Relaxed structures from a DFT study of these cases:
- tetrakis(dimethylamido)hafnium adsorbed on a full inhibitor layer of butyltrihydroxysilane (bound by Si(nBu)(OH)3 + NH2* → SiC4H11O3* + NH3; 3.4 per nm²) on amorphous Si3N4 with 4.3 NH2 and 4.3 NH per nm²
- the reaction [C4H10O3Si]H* + Hf(NMe2)4 → [C4H10O3Si]Hf(NMe2)3* + HNMe2 (Hf(NMe2)4 = tetrakis(dimethylamido)hafnium) at a full inhibitor layer of butyltrihydroxysilane (bound by Si(nBu)(OH)3 + NH2* → SiC4H11O3* + NH3; 3.4 per nm²) on amorphous Si3N4 with 4.3 NH2 and 4.3 NH per nm²
- the reaction N-H* + Hf(NMe2)4 → N-Hf(NMe2)3* + HNMe2 (Hf(NMe2)4 = tetrakis(dimethylamido)hafnium) at a full inhibitor layer of butyltrihydroxysilane (bound by Si(nBu)(OH)3 + NH2* → SiC4H11O3* + NH3; 3.4 per nm²) on amorphous Si3N4 with 4.3 NH2 and 4.3 NH per nm²
- tetrakis(dimethylamido)hafnium adsorbed on a full inhibitor layer of butyltrihydroxysilane (bound by Si(nBu)(OH)3 + NH2* → SiC4H11O3* + NH3; 3.4 per nm²), less one molecule per cell, on amorphous Si3N4 with 4.3 NH2 and 4.3 NH per nm²
- the reaction [C4H10O3Si]H* + Hf(NMe2)4 → [C4H10O3Si]Hf(NMe2)3* + HNMe2 (Hf(NMe2)4 = tetrakis(dimethylamido)hafnium) at a full inhibitor layer of butyltrihydroxysilane (bound by Si(nBu)(OH)3 + NH2* → SiC4H11O3* + NH3; 3.4 per nm²), less one molecule per cell, on amorphous Si3N4 with 4.3 NH2 and 4.3 NH per nm²
- the reaction N-H* + Hf(NMe2)4 → N-Hf(NMe2)3* + HNMe2 (Hf(NMe2)4 = tetrakis(dimethylamido)hafnium) at a full inhibitor layer of butyltrihydroxysilane (bound by Si(nBu)(OH)3 + NH2* → SiC4H11O3* + NH3; 3.4 per nm²), less one molecule per cell, on amorphous Si3N4 with 4.3 NH2 and 4.3 NH per nm²

They can include metastable forms and reference structures, such as a clean host or a free molecule. Learned potentials proposed many of the starting structures, and made any amorphous part.

A slab (C18H72HfN46O9Si34), relaxed in r2SCAN+rVV10 with the first 39 atoms held:
180
Lattice="10.7284 0 0 0.5929 10.8538 0 0 0 30" pbc="T T F"
H 2.188 4.547 6
H 5.754 2.33 6.18
H 10.494 4.261 6.169
H 3.997 7.335 6.398
H 6.981 8.052 6.418
H 3.483 2.948 6.589
H 6.258 10.457 6.727
H 5.228 4.859 6.786
Si 1.007 4.577 6.898
H 1.956 8.568 7.009
H 10.335 1.802 7.178
N 3.734 6.919 7.282
Si 5.192 1.868 7.478
N 3.711 2.662 7.536
N 8.811 6.255 7.483
H 2.967 10.382 7.474
N 5.474 0.144 7.553
H 8.732 0.884 7.606
H 11.187 8.916 7.608
N 0.959 6.191 7.706
Si 7.428 7.49 7.714
N 8.138 0.096 7.828
Si 4.791 5.75 7.882
Si 2.231 7.385 7.867
N 10.335 8.554 8.019
N 1.193 3.546 8.275
Si 10.277 6.88 8.401
N 3.258 10.443 8.433
Si 10.619 2.415 8.501
N 6.178 6.616 8.522
Si 6.697 0.455 8.707
N 6.376 2.136 8.839
Si 2.889 3.427 8.774
Si 9.291 9.658 8.783
Si 8.696 4.95 8.914
N 7.897 8.588 8.904
N 9.094 3.269 8.985
N 3.942 4.813 9.137
N 2.371 7.853 9.543
Si 2.274 0.791 9.619
N 0.559 1.15 9.553
Si 3.493 9.259 9.631
N 9.783 5.977 9.782
Si 7.497 3.023 9.857
N 7.281 4.746 9.908
N 3.089 2.257 9.994
N 4.986 8.624 10.002
Si 6.638 8.933 10.037
Si 6.414 6.196 10.221
N 7.099 10.543 10.335
N 9.646 10.574 10.285
Si 3.932 5.06 10.831
N 3.451 10.554 10.812
Si 10.528 0.289 10.872
Si 1.99 7.039 11.08
N 5.003 6.261 11.24
N 6.953 7.621 11.163
N 2.311 5.318 11.296
Si 10.03 5.748 11.435
N 7.789 2.458 11.473
N 0.991 9.689 11.541
Si 8.427 10.381 11.486
Si 3.671 2.424 11.613
N 4.647 3.768 11.616
Si 4.771 7.929 11.623
N 10.496 4.101 11.748
N 0.404 7.038 11.708
N 3.056 7.968 12.132
N 9.01 8.862 12.209
N 4.737 1.259 12.274
N 10.482 1.346 12.261
Si 9.422 2.761 12.278
Si 1.393 4.229 12.338
Si 10.666 8.57 12.302
Si 4.38 10.7 12.292
H 5.099 3.969 12.509
N 8.758 6.075 12.546
Si 7.952 7.573 12.543
Si 6.452 1.791 12.646
N 2.212 2.686 12.564
N 5.239 9.262 12.644
Si 2.152 9.362 12.781
N 7.346 0.345 12.895
H 8.389 5.283 13.066
Si 1.255 1.382 13.237
N 2.91 10.819 13.303
H 5.805 9.18 13.477
H 3.101 6.88 13.7
N 0.851 8.765 13.815
H 8.134 10.762 13.788
N 6.241 2.885 13.92
N 9.082 3.258 13.892
O 1.261 4.846 13.851
H 7.117 3.411 14.007
H 3.018 3.224 14.055
O 7.33 7.797 14.053
H 9.882 3.74 14.294
H 1.021 7.934 14.378
H 8.819 2.529 14.557
H 5.491 5.63 14.602
H 9.561 6.321 14.566
O 3.052 6.578 14.628
H 9.982 9.361 14.725
O 0.878 1.775 14.76
O 3.41 3.8 14.758
H 5.188 0.459 14.893
Si 2.417 5.134 15.015
O 9.117 9.449 15.18
O 9.439 6.816 15.388
Si 8.322 8.016 15.384
H 1.351 9.801 15.519
C 5.587 5.936 15.652
H 5.176 6.951 15.704
H 4.472 10.45 15.714
H 8.918 0.183 15.833
Hf 5.321 3.075 15.845
C 4.778 0.208 15.88
O 9.364 1.045 15.899
H 6.659 5.997 15.874
H 7.955 4.59 16.031
Si 0.258 1.047 16.105
O 1.442 10.39 16.283
H 6.122 10.445 16.397
N 4.888 5.014 16.523
N 4.479 1.412 16.634
H 0.579 4.937 16.589
H 1.102 7.369 16.604
C 1.622 5.267 16.676
H 9.045 3.467 16.826
C 8.065 3.955 16.912
N 7.009 2.972 17.013
C 7.506 8.122 17.04
H 6.448 8.384 16.959
C 1.661 6.687 17.253
H 2.691 7.055 17.258
H 2.109 4.577 17.37
H 7.525 7.113 17.466
C 0.689 2.013 17.612
H 1.731 2.335 17.555
H 10.822 2.931 17.617
H 8.162 10.107 17.628
H 3.01 0.513 17.848
H 8.116 4.617 17.794
C 3.945 1.081 17.933
C 5.002 5.389 17.916
H 9.293 8.842 18.038
C 8.223 9.079 18
H 8.254 1.637 18.061
C 7.265 2.109 18.143
H 4.638 6.413 18.088
H 6.519 1.319 18.207
H 6.034 5.342 18.296
H 4.647 0.456 18.509
H 3.75 1.982 18.521
H 4.396 4.725 18.541
H 10.75 6.496 18.627
H 0.796 8.923 18.617
C 1.083 6.773 18.659
H 10.138 0.851 18.923
C 0.435 1.242 18.912
H 1.084 0.361 18.954
H 7.249 2.667 19.096
H 1.574 6.029 19.298
C 1.248 8.163 19.259
H 2.307 8.418 19.355
C 7.648 9.018 19.41
H 6.581 9.27 19.372
H 7.701 7.984 19.772
H 7.705 0.131 20.055
H 1.676 2.486 20.147
H 10.718 2.963 20.117
C 0.653 2.091 20.158
H 0.795 8.237 20.25
H 9.434 9.692 20.432
C 8.372 9.944 20.378
C 0.409 1.311 21.443
H 7.959 9.876 21.386
H 1.068 0.441 21.501
H 10.109 0.947 21.486
H 0.584 1.924 22.329

A slab (C12H55N43O9Si34), relaxed in r2SCAN+rVV10 with the first 39 atoms held:
153
Lattice="10.7284 0 0 0.5929 10.8538 0 0 0 27.5" pbc="T T F"
H 2.188 4.547 6
H 5.754 2.33 6.18
H 10.494 4.261 6.169
H 3.997 7.335 6.398
H 6.981 8.052 6.417
H 3.483 2.948 6.589
H 6.258 10.457 6.727
H 5.228 4.859 6.786
Si 1.007 4.577 6.898
H 1.956 8.568 7.009
H 10.335 1.802 7.178
N 3.734 6.919 7.282
Si 5.192 1.868 7.478
N 3.711 2.662 7.536
N 8.811 6.255 7.483
H 2.967 10.382 7.474
N 5.474 0.144 7.553
H 8.732 0.884 7.605
H 11.187 8.916 7.608
N 0.959 6.191 7.706
Si 7.428 7.49 7.714
N 8.138 0.096 7.828
Si 4.791 5.75 7.882
Si 2.231 7.385 7.867
N 10.335 8.554 8.019
N 1.193 3.546 8.275
Si 10.277 6.88 8.401
N 3.258 10.443 8.433
Si 10.619 2.415 8.501
N 6.178 6.616 8.522
Si 6.697 0.455 8.707
N 6.376 2.136 8.839
Si 2.889 3.427 8.774
Si 9.291 9.658 8.783
Si 8.696 4.95 8.914
N 7.897 8.588 8.904
N 9.094 3.269 8.985
N 3.942 4.813 9.137
N 2.371 7.853 9.543
Si 2.262 0.795 9.617
N 0.542 1.139 9.558
Si 3.486 9.261 9.63
Si 7.496 3.027 9.844
N 9.794 5.965 9.784
N 7.275 4.74 9.895
N 3.08 2.259 9.996
N 4.98 8.64 10.024
Si 6.642 8.921 10.037
Si 6.421 6.197 10.216
N 7.1 10.534 10.341
N 9.642 10.533 10.311
Si 3.925 5.086 10.823
N 3.416 10.554 10.813
Si 10.523 0.274 10.892
Si 1.968 7.053 11.094
N 7.017 7.594 11.101
N 5.006 6.28 11.239
N 2.299 5.331 11.279
Si 10.025 5.745 11.444
N 7.783 2.457 11.464
Si 8.421 10.353 11.51
Si 3.654 2.446 11.624
N 4.636 3.788 11.605
Si 4.733 7.94 11.633
N 0.962 9.682 11.601
N 11.11 7.053 11.722
N 10.501 4.101 11.784
N 4.731 1.265 12.246
N 3.04 7.961 12.166
N 10.485 1.353 12.268
Si 9.422 2.764 12.276
Si 1.417 4.234 12.339
N 8.962 8.865 12.338
Si 4.371 10.706 12.269
Si 10.631 8.561 12.38
H 5.09 4.018 12.484
N 8.731 6.038 12.517
Si 7.92 7.517 12.531
Si 6.443 1.774 12.57
N 2.207 2.699 12.565
N 5.257 9.278 12.624
Si 2.146 9.359 12.813
N 7.382 0.388 12.903
Si 1.272 1.399 13.225
H 8.559 5.336 13.229
N 2.918 10.826 13.314
H 5.506 9.161 13.601
H 7.857 10.688 13.74
O 1.302 4.918 13.82
N 6.187 2.854 13.86
N 9.033 3.213 13.907
O 7.067 7.57 13.912
N 0.863 8.758 13.858
H 3.231 6.829 13.995
H 6.901 3.477 14.201
H 5.345 2.837 14.416
H 9.849 3.585 14.383
H 8.661 2.458 14.473
H 1.017 7.969 14.476
O 0.857 1.775 14.768
O 3.212 6.454 14.891
H 10.961 9.914 14.871
Si 2.181 5.215 15.16
H 2.629 3.068 15.497
Si 7.289 7.975 15.478
O 10.557 10.58 15.521
O 3.095 3.912 15.56
O 6.336 9.319 15.582
H 9.234 9.197 15.745
O 8.836 8.318 15.847
Si 0.246 0.904 16.023
H 7.385 5.68 16.082
H 10.8 4.983 16.312
H 5.747 6.265 16.27
H 0.552 6.649 16.302
H 6.16 9.724 16.432
C 0.939 5.637 16.477
C 6.793 6.514 16.489
O 1.586 0.3 16.756
H 9.054 2.25 16.756
C 10.034 2.004 17.183
H 10.565 2.956 17.299
H 2.041 10.439 17.38
C 1.394 5.499 17.931
C 7.036 6.606 17.996
H 1.737 4.473 18.11
H 2.265 6.138 18.118
H 7.518 4.536 18.231
H 8.054 6.964 18.185
H 6.36 7.347 18.442
H 9.402 0.359 18.451
H 5.829 4.902 18.516
C 9.846 1.357 18.562
C 6.847 5.266 18.699
H 10.121 5.267 18.668
H 10.739 6.897 18.798
C 11.018 5.845 18.925
H 0.101 1.203 19.022
H 7.977 2.279 19.079
C 8.979 2.179 19.509
H 9.384 3.195 19.575
C 7.124 5.332 20.193
C 0.683 5.573 20.37
H 8.148 5.661 20.384
H 0.907 4.513 20.52
H 1.576 6.138 20.648
H 6.993 4.359 20.672
H 6.453 6.039 20.687
H 8.485 0.555 20.86
C 8.89 1.569 20.9
H 10.616 5.846 21.065
H 9.877 1.511 21.365
H 8.248 2.158 21.557

A slab (C20H79HfN47O9Si34), relaxed in r2SCAN+rVV10 with the first 39 atoms held:
190
Lattice="10.7284 0 0 0.5929 10.8538 0 0 0 30" pbc="T T F"
H 2.188 4.547 6
H 5.754 2.33 6.18
H 10.494 4.261 6.169
H 3.997 7.335 6.398
H 6.981 8.052 6.418
H 3.483 2.948 6.589
H 6.258 10.457 6.727
H 5.228 4.859 6.786
Si 1.007 4.577 6.898
H 1.956 8.568 7.009
H 10.335 1.802 7.178
N 3.734 6.919 7.282
Si 5.192 1.868 7.478
N 3.711 2.662 7.536
N 8.811 6.255 7.483
H 2.967 10.382 7.474
N 5.474 0.144 7.553
H 8.732 0.884 7.606
H 11.187 8.916 7.608
N 0.959 6.191 7.706
Si 7.428 7.49 7.714
N 8.138 0.096 7.828
Si 4.791 5.75 7.882
Si 2.231 7.385 7.867
N 10.335 8.554 8.019
N 1.193 3.546 8.275
Si 10.277 6.88 8.401
N 3.258 10.443 8.433
Si 10.619 2.415 8.501
N 6.178 6.616 8.522
Si 6.697 0.455 8.707
N 6.376 2.136 8.839
Si 2.889 3.427 8.774
Si 9.291 9.658 8.783
Si 8.696 4.95 8.914
N 7.897 8.588 8.904
N 9.094 3.269 8.985
N 3.942 4.813 9.137
N 2.371 7.853 9.543
Si 2.257 0.793 9.617
N 0.537 1.136 9.561
Si 3.48 9.262 9.633
Si 7.499 3.028 9.838
N 9.805 5.961 9.781
N 7.275 4.741 9.895
N 3.081 2.254 9.988
N 4.974 8.641 10.025
Si 6.636 8.921 10.032
Si 6.416 6.197 10.213
N 7.099 10.532 10.342
N 9.643 10.52 10.316
Si 3.916 5.088 10.823
N 3.41 10.554 10.817
Si 10.521 0.27 10.901
Si 1.961 7.06 11.105
N 7.013 7.596 11.092
N 5.004 6.278 11.239
N 2.292 5.335 11.281
Si 10.039 5.746 11.443
N 7.795 2.456 11.456
Si 8.419 10.344 11.511
Si 3.652 2.437 11.615
N 4.624 3.785 11.594
Si 4.721 7.935 11.632
N 0.953 9.683 11.627
N 11.104 7.062 11.743
N 10.511 4.101 11.784
N 4.736 1.259 12.237
N 3.036 7.967 12.172
N 10.479 1.354 12.272
Si 9.43 2.765 12.27
Si 1.43 4.22 12.346
Si 4.367 10.703 12.273
Si 10.625 8.567 12.424
N 8.947 8.86 12.366
Si 6.448 1.783 12.547
N 2.206 2.675 12.549
H 5.099 4 12.466
N 8.734 6.037 12.502
Si 7.905 7.507 12.522
N 5.265 9.273 12.621
Si 2.135 9.355 12.84
N 7.385 0.396 12.901
H 8.45 5.262 13.087
Si 1.269 1.391 13.242
N 2.924 10.817 13.329
H 5.557 9.111 13.577
H 7.827 10.672 13.717
N 6.188 2.911 13.785
O 1.347 4.868 13.832
N 9.052 3.239 13.912
O 7.028 7.53 13.906
N 0.857 8.769 13.898
H 6.865 3.565 14.142
H 3.056 6.842 14.234
H 5.36 2.87 14.358
H 9.933 3.437 14.381
H 8.603 2.508 14.458
H 1.023 7.967 14.5
O 0.804 1.765 14.752
H 4.114 1.411 15.047
H 8.284 4.868 15.014
O 2.863 6.564 15.141
Si 2.042 5.146 15.281
Si 7.479 6.991 15.4
H 0.937 9.924 15.422
H 5.496 0.372 15.474
O 7.575 5.364 15.452
H 9.22 8.462 15.52
O 3.122 3.993 15.694
O 8.994 7.549 15.717
C 4.55 0.802 15.854
H 10.454 5.433 15.905
H 4.443 10.82 15.999
H 2.792 3.199 16.146
Si 0.608 1.197 16.285
H 5.215 7.23 16.257
O 1.081 10.408 16.265
H 5.439 3.409 16.369
C 0.637 5.25 16.487
H 6.176 8.68 16.492
H 8.897 1.347 16.583
C 6.2 7.585 16.59
H 6.71 2.203 16.67
H 9.616 2.94 16.7
H 0.525 4.25 16.923
C 9.754 1.894 16.997
C 5.734 2.578 17.021
N 4.745 1.533 17.077
O 1.856 1.601 17.211
H 0.677 7.288 17.189
C 0.69 6.277 17.614
H 6.801 5.109 17.729
H 3.576 8.636 17.736
H 5.878 2.992 18.019
H 9.321 6.066 17.993
H 1.918 10.197 18.05
H 5.13 5.494 18.06
C 6.436 7.201 18.057
H 1.631 6.184 18.166
H 6.408 0.048 18.293
H 7.466 7.444 18.345
C 6.16 5.735 18.355
Hf 3.415 1.121 18.538
C 9.741 1.808 18.528
H 1.776 3.664 18.626
C 10.246 6.117 18.578
H 5.799 7.817 18.699
C 3.161 8.777 18.735
H 9.706 0.754 18.834
H 8.57 3.583 18.836
N 2.565 10.121 18.838
H 7.647 2.101 18.93
H 10.688 2.204 18.913
H 2.408 8.005 18.908
H 10.339 5.153 19.093
H 10.027 8.205 19.088
C 8.6 2.553 19.21
C 6.788 10.597 19.318
H 6.993 9.52 19.411
H 3.958 8.68 19.468
C 2.271 3.777 19.59
H 2.807 4.74 19.588
C 10.152 7.243 19.595
N 4.827 0.07 19.675
N 3.188 2.68 19.836
C 6.378 5.394 19.82
H 6.911 0.25 19.985
H 6.174 4.34 20.017
H 0.878 9.64 20.049
H 7.412 5.59 20.118
C 1.782 10.254 20.084
H 0.905 0.441 20.242
H 11.057 7.297 20.207
H 9.305 7.114 20.273
H 1.494 3.846 20.369
H 5.728 5.988 20.469
C 8.749 2.551 20.725
H 2.389 9.923 20.924
H 9.674 3.05 21.028
C 5.175 10.463 21.025
H 8.785 1.528 21.112
C 3.854 2.877 21.111
H 5.22 9.363 21.118
H 4.677 2.175 21.233
H 7.919 3.061 21.217
H 4.26 3.895 21.185
H 4.201 10.795 21.394
H 5.335 0.004 21.727
H 3.158 2.752 21.956

A slab (C18H72HfN46O9Si34), relaxed in r2SCAN+rVV10 with the first 39 atoms held:
180
Lattice="10.7284 0 0 0.5929 10.8538 0 0 0 30" pbc="T T F"
H 2.188 4.547 6
H 5.754 2.33 6.18
H 10.494 4.261 6.169
H 3.997 7.335 6.398
H 6.981 8.052 6.417
H 3.483 2.948 6.589
H 6.258 10.457 6.727
H 5.228 4.859 6.786
Si 1.007 4.577 6.898
H 1.956 8.568 7.009
H 10.335 1.802 7.178
N 3.734 6.919 7.282
Si 5.192 1.868 7.478
N 3.711 2.662 7.536
N 8.811 6.255 7.483
H 2.967 10.382 7.474
N 5.474 0.144 7.553
H 8.732 0.884 7.606
H 11.187 8.916 7.608
N 0.959 6.191 7.706
Si 7.428 7.49 7.714
N 8.138 0.096 7.828
Si 4.791 5.75 7.882
Si 2.231 7.385 7.867
N 10.335 8.554 8.019
N 1.193 3.546 8.275
Si 10.277 6.88 8.401
N 3.258 10.443 8.433
Si 10.619 2.415 8.501
N 6.178 6.616 8.522
Si 6.697 0.455 8.707
N 6.376 2.136 8.839
Si 2.889 3.427 8.774
Si 9.291 9.658 8.783
Si 8.696 4.95 8.914
N 7.897 8.588 8.904
N 9.094 3.269 8.985
N 3.942 4.813 9.137
N 2.371 7.853 9.543
Si 2.261 0.794 9.621
N 0.541 1.139 9.562
Si 3.483 9.261 9.632
Si 7.497 3.029 9.84
N 9.801 5.962 9.778
N 7.276 4.743 9.895
N 3.078 2.26 9.999
N 4.977 8.635 10.013
Si 6.635 8.927 10.031
Si 6.417 6.198 10.213
N 7.1 10.536 10.343
N 9.643 10.526 10.311
Si 3.922 5.08 10.824
N 3.421 10.554 10.818
Si 10.522 0.27 10.897
Si 1.971 7.053 11.097
N 6.996 7.605 11.104
N 5.006 6.272 11.237
N 2.299 5.328 11.284
Si 10.038 5.742 11.436
N 7.787 2.465 11.46
Si 8.423 10.34 11.51
Si 3.649 2.439 11.63
N 4.629 3.781 11.606
Si 4.741 7.933 11.626
N 0.962 9.679 11.608
N 11.112 7.051 11.723
N 10.508 4.093 11.763
N 3.048 7.963 12.161
N 4.734 1.265 12.258
N 10.477 1.349 12.274
Si 9.427 2.762 12.263
Si 1.418 4.221 12.338
N 8.963 8.855 12.34
Si 4.37 10.704 12.281
Si 10.635 8.556 12.395
H 5.09 4.015 12.481
N 8.741 6.04 12.5
Si 7.915 7.514 12.524
Si 6.451 1.78 12.566
N 2.202 2.681 12.576
N 5.258 9.274 12.62
Si 2.144 9.352 12.822
N 7.375 0.381 12.892
H 8.438 5.261 13.072
Si 1.258 1.387 13.253
N 2.917 10.818 13.324
H 5.666 9.135 13.534
N 6.219 2.885 13.834
O 1.287 4.889 13.819
H 8.019 10.756 13.779
N 9.064 3.253 13.899
O 7.05 7.554 13.909
N 0.867 8.749 13.862
H 3.131 6.892 14.071
H 6.889 3.567 14.15
H 5.371 2.901 14.379
H 9.942 3.487 14.356
H 8.62 2.539 14.471
H 1.026 7.973 14.495
O 0.823 1.753 14.785
H 10.981 9.921 14.947
H 4.398 1.195 15.039
H 8.37 4.972 15.038
O 2.946 6.62 14.985
Si 2.115 5.227 15.183
Si 7.509 7.073 15.424
H 2.845 3.146 15.468
O 3.216 4.038 15.475
O 7.663 5.448 15.495
O 10.562 10.563 15.587
O 8.992 7.697 15.747
H 5.609 0.141 15.792
H 9.163 8.646 15.765
C 4.597 0.566 15.918
H 4.471 10.593 15.867
H 10.603 5.538 15.97
Si 0.13 0.981 16.092
H 5.209 7.233 16.155
H 6.093 8.712 16.437
C 0.821 5.38 16.505
C 6.157 7.622 16.549
H 5.429 3.104 16.612
H 9.698 3.131 16.596
H 8.66 1.739 16.779
C 9.671 2.11 16.989
H 0.728 4.398 16.986
O 1.346 0.56 17.076
H 0.922 7.449 17.121
N 4.479 1.288 17.168
H 6.508 1.851 17.251
C 5.504 2.29 17.345
C 0.916 6.457 17.588
H 6.799 5.191 17.788
H 2.839 3.732 18.012
H 5.088 5.493 17.973
H 9.541 6.354 17.953
C 6.288 7.272 18.036
H 1.859 6.374 18.143
Hf 2.87 0.803 18.302
H 5.426 2.739 18.338
C 6.077 5.794 18.344
H 7.27 7.586 18.414
C 9.883 2.167 18.508
C 10.461 6.355 18.548
H 5.549 7.854 18.595
H 10.857 2.623 18.723
H 8.652 3.912 18.765
H 9.943 1.152 18.919
H 7.844 2.407 19.142
C 2.691 3.707 19.097
H 10.5 5.382 19.052
H 10.346 8.447 19.098
H 2.084 8.998 19.092
C 8.795 2.938 19.247
H 1.732 4.199 19.323
H 3.486 4.323 19.544
N 3.833 10.073 19.515
N 2.733 2.349 19.602
C 10.399 7.467 19.582
H 3.453 7.987 19.566
C 6.191 5.501 19.833
C 2.953 8.951 19.752
H 6.035 4.441 20.051
H 5.055 0.064 20.158
H 7.184 5.769 20.205
H 9.52 7.366 20.223
H 0.553 7.462 20.227
H 5.605 9.151 20.241
H 5.457 6.073 20.408
C 5.002 10.059 20.372
C 9.122 3.13 20.721
H 10.029 3.73 20.845
H 2.587 8.932 20.79
C 2.586 2.315 21.042
H 9.298 2.168 21.212
H 8.315 3.635 21.254
H 2.633 1.29 21.41
H 1.623 2.745 21.358
H 4.72 10.113 21.434
H 3.378 2.896 21.538
